Relaxed structures: I-42m Cu2CdGeTe4(001) on F-43m InP(110)

2 cells of Cu2CdGeTe4(001) on 3 of InP(110), with [010] along [001]; the film is strained by +1.5% and −4.3% in the plane and +2.1% along its normal. The learned potential PET-MAD placed the film on the substrate, for up to three pairs of terminations. DFT then relaxed up to 6 Å on each side of the interface, with the rest of the substrate held and the rest of the film rigid, and the same atoms of each slab alone.

The strained slab of I-42m Cu2CdGeTe4(001) alone (8 Cd, 16 Cu, 8 Ge and 32 Te atoms), relaxed in r2SCAN+rVV10:
64
Lattice="0 5.886 0 -12.4861 0 0 0 0 35.84" pbc="T T F"
Cu -7.552 3.544 6.973
Cu -1.309 3.544 6.974
Te -12.185 1.768 7.105
Te -5.942 1.768 7.105
Te -9.155 5.326 7.105
Te -2.912 5.326 7.105
Cd -10.667 3.545 8.72
Cd -4.424 3.545 8.72
Ge -7.547 0.602 8.828
Ge -1.303 0.602 8.829
Te -9.023 2.027 10.465
Te -2.78 2.027 10.466
Te -12.312 5.064 10.465
Te -6.069 5.064 10.465
Cu -10.669 0.603 11.811
Cu -4.426 0.603 11.811
Cu -7.545 3.546 11.849
Cu -1.302 3.546 11.849
Te -12.134 2.149 13.207
Te -5.891 2.149 13.207
Te -9.2 4.944 13.206
Te -2.957 4.944 13.206
Cd -7.547 0.605 14.875
Cd -1.304 0.605 14.875
Ge -10.667 3.547 14.876
Ge -4.424 3.547 14.876
Te -9.2 2.149 16.546
Te -2.957 2.149 16.546
Te -12.136 4.944 16.544
Te -5.892 4.944 16.544
Cu -10.666 0.603 17.94
Cu -4.423 0.603 17.94
Cu -7.547 3.546 17.903
Cu -1.304 3.546 17.903
Te -12.322 2.001 19.298
Te -6.079 2.001 19.298
Te -9.013 5.092 19.299
Te -2.77 5.092 19.299
Ge -7.546 0.604 20.968
Ge -1.303 0.604 20.968
Cd -10.668 3.547 20.967
Cd -4.425 3.547 20.967
Te -9.014 2.001 22.636
Te -2.771 2.001 22.636
Te -12.322 5.092 22.638
Te -6.079 5.092 22.638
Cu -10.669 0.603 23.995
Cu -4.426 0.603 23.995
Cu -7.545 3.546 24.032
Cu -1.302 3.546 24.032
Te -12.147 2.121 25.383
Te -5.904 2.121 25.383
Te -9.192 4.972 25.382
Te -2.949 4.972 25.382
Ge -10.667 3.542 27.014
Ge -4.423 3.542 27.014
Cd -7.55 0.6 27.136
Cd -1.307 0.6 27.136
Te -9.046 2.406 28.725
Te -2.804 2.406 28.725
Te -12.258 4.713 28.728
Te -6.014 4.713 28.728
Cu -10.658 0.621 28.843
Cu -4.415 0.621 28.843
